Relaxed structures from a DFT study of W(CH3) adsorbed on Si-terminated tetragonal WSi2(112)

They can include metastable forms and reference structures, such as a clean host or a free molecule. Learned potentials proposed many of the starting structures, and made any amorphous part.

A slab (CH3Si60W25), relaxed in rev-vdW-DF2 with the first 48 atoms held:
89
Lattice="12.8777 0 0 -3.2607 9.6582 0 0 0 25" pbc="T T F"
Si 3.079 3.092 6
Si 9.518 3.092 6
Si -0.154 6.311 6
Si 6.285 6.311 6
Si 3.051 9.531 6
Si 9.49 9.531 6
Si 5.51 2.3 6.67
Si 11.949 2.3 6.67
Si 2.276 5.519 6.67
Si 8.715 5.519 6.67
Si -0.957 8.739 6.67
Si 5.482 8.739 6.67
W 1.479 1.485 7.322
W 7.918 1.485 7.322
W 4.685 4.705 7.322
W 11.124 4.705 7.322
W 1.451 7.924 7.322
W 7.89 7.924 7.322
Si 3.887 0.671 7.973
Si 10.326 0.671 7.973
Si 0.654 3.89 7.973
Si 7.093 3.89 7.973
Si 3.86 7.109 7.973
Si 10.299 7.109 7.973
Si 3.085 3.098 8.643
Si 9.524 3.098 8.643
Si -0.148 6.317 8.643
Si 6.29 6.317 8.643
Si 3.057 9.537 8.643
Si 9.496 9.537 8.643
W 5.493 2.283 9.294
W 11.932 2.283 9.294
W 2.26 5.503 9.294
W 8.699 5.503 9.294
W -0.973 8.722 9.294
W 5.465 8.722 9.294
Si 1.462 1.468 9.946
Si 7.901 1.468 9.946
Si 4.668 4.688 9.946
Si 11.107 4.688 9.946
Si 1.435 7.907 9.946
Si 7.874 7.907 9.946
Si 3.893 0.676 10.616
Si 10.332 0.676 10.616
Si 0.66 3.896 10.616
Si 7.099 3.896 10.616
Si 3.866 7.115 10.616
Si 10.304 7.115 10.616
W 9.489 9.53 11.246
W 3.076 3.089 11.307
W 9.523 3.094 11.288
W -0.161 6.323 11.281
W 6.28 6.309 11.27
W 3.057 9.521 11.268
Si 5.495 2.281 11.887
Si 11.937 2.296 11.895
Si 2.253 5.513 11.889
Si 8.711 5.516 11.879
Si -0.957 8.724 11.897
Si 5.475 8.737 11.878
Si 1.459 1.464 12.538
Si 4.671 4.688 12.724
Si 7.863 7.888 12.749
Si 7.893 1.458 12.799
Si 11.116 4.677 12.781
Si 1.426 7.91 12.784
W 3.902 0.691 13.194
W 10.362 0.692 13.189
W 0.677 3.898 13.195
W 7.11 3.926 13.18
W 3.891 7.14 13.181
W 10.317 7.145 13.188
Si 9.511 3.082 13.896
Si -0.144 6.293 13.896
Si 6.275 6.276 13.885
Si 3.04 9.514 13.886
Si 9.474 9.51 13.875
Si 3.04 3.032 14.074
Si 5.579 2.334 14.38
Si 2.425 5.49 14.375
Si 8.799 5.551 14.388
Si 5.662 8.68 14.384
Si 12.06 2.245 14.452
Si -1.007 8.839 14.452
W 1.437 1.438 15.146
C 1.265 1.258 17.257
H 0.529 0.538 17.643
H 1.006 2.26 17.649
H 2.261 0.979 17.651

A slab (CH3Si60W25), relaxed in rev-vdW-DF2 with the first 48 atoms held:
89
Lattice="12.8777 0 0 -3.2607 9.6582 0 0 0 25" pbc="T T F"
Si 3.079 3.092 6
Si 9.518 3.092 6
Si -0.154 6.311 6
Si 6.285 6.311 6
Si 3.051 9.531 6
Si 9.49 9.531 6
Si 5.51 2.3 6.67
Si 11.949 2.3 6.67
Si 2.276 5.519 6.67
Si 8.715 5.519 6.67
Si -0.957 8.739 6.67
Si 5.482 8.739 6.67
W 1.479 1.485 7.322
W 7.918 1.485 7.322
W 4.685 4.705 7.322
W 11.124 4.705 7.322
W 1.451 7.924 7.322
W 7.89 7.924 7.322
Si 3.887 0.671 7.973
Si 10.326 0.671 7.973
Si 0.654 3.89 7.973
Si 7.093 3.89 7.973
Si 3.86 7.109 7.973
Si 10.299 7.109 7.973
Si 3.085 3.098 8.643
Si 9.524 3.098 8.643
Si -0.148 6.317 8.643
Si 6.29 6.317 8.643
Si 3.057 9.537 8.643
Si 9.496 9.537 8.643
W 5.493 2.283 9.294
W 11.932 2.283 9.294
W 2.26 5.503 9.294
W 8.699 5.503 9.294
W -0.973 8.722 9.294
W 5.465 8.722 9.294
Si 1.462 1.468 9.946
Si 7.901 1.468 9.946
Si 4.668 4.688 9.946
Si 11.107 4.688 9.946
Si 1.435 7.907 9.946
Si 7.874 7.907 9.946
Si 3.893 0.676 10.616
Si 10.332 0.676 10.616
Si 0.66 3.896 10.616
Si 7.099 3.896 10.616
Si 3.866 7.115 10.616
Si 10.304 7.115 10.616
W 9.489 9.53 11.245
W 3.076 3.089 11.307
W 9.523 3.094 11.287
W -0.161 6.323 11.281
W 6.281 6.309 11.271
W 3.057 9.521 11.269
Si 5.495 2.281 11.887
Si 11.936 2.297 11.895
Si 2.254 5.512 11.889
Si 8.711 5.516 11.879
Si -0.957 8.724 11.897
Si 5.475 8.737 11.878
Si 1.459 1.464 12.538
Si 4.671 4.688 12.723
Si 7.862 7.888 12.75
Si 7.893 1.458 12.799
Si 11.115 4.677 12.782
Si 1.426 7.911 12.783
W 3.902 0.691 13.195
W 10.362 0.691 13.188
W 0.676 3.899 13.195
W 7.111 3.925 13.18
W 3.892 7.139 13.181
W 10.317 7.146 13.189
Si 9.511 3.082 13.896
Si -0.145 6.294 13.896
Si 6.275 6.276 13.886
Si 3.04 9.515 13.887
Si 9.473 9.511 13.874
Si 3.037 3.034 14.075
Si 5.57 2.343 14.38
Si 2.414 5.499 14.375
Si 8.793 5.558 14.387
Si 5.655 8.686 14.383
Si 12.057 2.246 14.451
Si -1.009 8.84 14.452
W 1.435 1.44 15.146
C 1.26 1.256 17.256
H 0.528 0.53 17.639
H 2.256 0.982 17.653
H 0.994 2.256 17.651

A slab (CH3Si60W25), relaxed in rev-vdW-DF2 with the first 48 atoms held:
89
Lattice="12.8777 0 0 -3.2607 9.6582 0 0 0 25" pbc="T T F"
Si 3.079 3.092 6
Si 9.518 3.092 6
Si -0.154 6.311 6
Si 6.285 6.311 6
Si 3.051 9.531 6
Si 9.49 9.531 6
Si 5.51 2.3 6.67
Si 11.949 2.3 6.67
Si 2.276 5.519 6.67
Si 8.715 5.519 6.67
Si -0.957 8.739 6.67
Si 5.482 8.739 6.67
W 1.479 1.485 7.322
W 7.918 1.485 7.322
W 4.685 4.705 7.322
W 11.124 4.705 7.322
W 1.451 7.924 7.322
W 7.89 7.924 7.322
Si 3.887 0.671 7.973
Si 10.326 0.671 7.973
Si 0.654 3.89 7.973
Si 7.093 3.89 7.973
Si 3.86 7.109 7.973
Si 10.299 7.109 7.973
Si 3.085 3.098 8.643
Si 9.524 3.098 8.643
Si -0.148 6.317 8.643
Si 6.29 6.317 8.643
Si 3.057 9.537 8.643
Si 9.496 9.537 8.643
W 5.493 2.283 9.294
W 11.932 2.283 9.294
W 2.26 5.503 9.294
W 8.699 5.503 9.294
W -0.973 8.722 9.294
W 5.465 8.722 9.294
Si 1.462 1.468 9.946
Si 7.901 1.468 9.946
Si 4.668 4.688 9.946
Si 11.107 4.688 9.946
Si 1.435 7.907 9.946
Si 7.874 7.907 9.946
Si 3.893 0.676 10.616
Si 10.332 0.676 10.616
Si 0.66 3.896 10.616
Si 7.099 3.896 10.616
Si 3.866 7.115 10.616
Si 10.304 7.115 10.616
W 6.283 6.312 11.25
W 3.075 3.092 11.268
W 9.51 3.103 11.277
W -0.147 6.302 11.257
W 3.057 9.532 11.284
W 9.485 9.529 11.303
Si 5.501 2.3 11.878
Si 11.926 2.297 11.885
Si 2.271 5.522 11.877
Si 8.72 5.507 11.888
Si -0.961 8.722 11.886
Si 5.465 8.737 11.913
Si 7.881 7.909 12.54
Si 1.463 1.48 12.734
Si 7.902 1.45 12.772
Si 4.664 4.67 12.76
Si 11.086 4.689 12.799
Si 1.418 7.889 12.803
W 3.903 0.705 13.181
W 10.336 0.698 13.198
W 0.68 3.925 13.175
W 7.117 3.915 13.185
W 3.886 7.137 13.189
W 10.329 7.12 13.194
Si 3.076 3.052 13.883
Si 9.495 3.072 13.895
Si -0.169 6.284 13.877
Si 6.277 6.305 13.857
Si 3.034 9.497 13.893
Si 9.454 9.528 13.993
Si 5.695 2.247 14.379
Si 12.005 2.36 14.376
Si 2.465 5.449 14.385
Si -0.881 8.748 14.368
Si 8.669 5.614 14.531
Si 5.584 8.699 14.515
W 7.854 7.94 14.981
C 8.575 5.844 16.441
H 8.245 6.888 16.797
H 7.841 5.175 16.91
H 9.567 5.724 16.898
